Relaxed point defects in Sc3IrIn5 (P-62m)

Each is one defect in a periodic cell, named by the atoms that it adds and removes. Nearby atoms may have rearranged, and its site needn't be the most stable one. Unless it was free, the lattice is the bulk crystal's, which may come from another functional.

One In vacancy (In29Ir6Sc18), relaxed in r2SCAN:
53
Lattice="7.308 0 -8.5474 -3.654 6.3289 -8.5474 3.654 6.3289 8.5474" pbc="T T T"
Sc 5.044 3.939 -12.816
Sc 0.882 6.337 -12.83
Ir 3.664 6.379 -12.828
Sc 5.097 8.763 -12.839
In 2.769 4.794 -10.703
In 5.455 6.342 -10.702
In 2.779 7.868 -10.652
Sc 5.057 8.737 -8.554
Sc 5.03 3.865 -8.542
Sc 0.895 6.311 -8.531
Ir 3.7 6.294 -8.544
In 6.51 1.739 -6.413
In 3.655 2.057 -6.412
In 0 4.219 -6.383
In 2.775 4.755 -6.411
In 5.559 6.151 -6.413
In -1.852 6.355 -6.411
In 2.837 7.839 -6.414
In 0.045 8.466 -6.412
In 7.261 8.464 -6.412
In 3.654 10.548 -6.436
In 6.409 11.196 -6.414
Sc 1.375 2.399 -4.269
Sc 5.041 3.863 -4.291
Sc 0.889 6.32 -4.269
Ir 3.693 6.295 -4.28
Sc 8.133 6.361 -4.291
Sc 5.047 8.726 -4.283
Sc 1.379 10.253 -4.283
In 7.308 4.219 -2.233
In 2.765 4.763 -2.155
In 2.767 7.862 -2.156
In 3.663 2.088 -2.139
In 5.424 6.317 -2.104
In 7.285 8.441 -2.139
In 0.014 8.457 -2.139
In 3.654 10.548 -2.14
In 0 4.219 -2.041
Ir 0.007 0.058 0.003
Sc 1.446 2.423 0.006
Sc 5.038 3.91 -0.006
Ir 3.6 6.307 0.003
Sc 8.175 6.339 -0.006
Sc 0.832 6.369 0.006
Sc 5.018 8.727 0.016
Sc 1.395 10.277 0.016
In 2.547 4.768 2.135
In 5.37 6.281 2.134
In 2.73 7.877 2.136
Ir 3.605 6.312 4.267
In 2.759 4.802 6.443
In 5.425 6.33 6.392
In 2.742 7.882 6.393
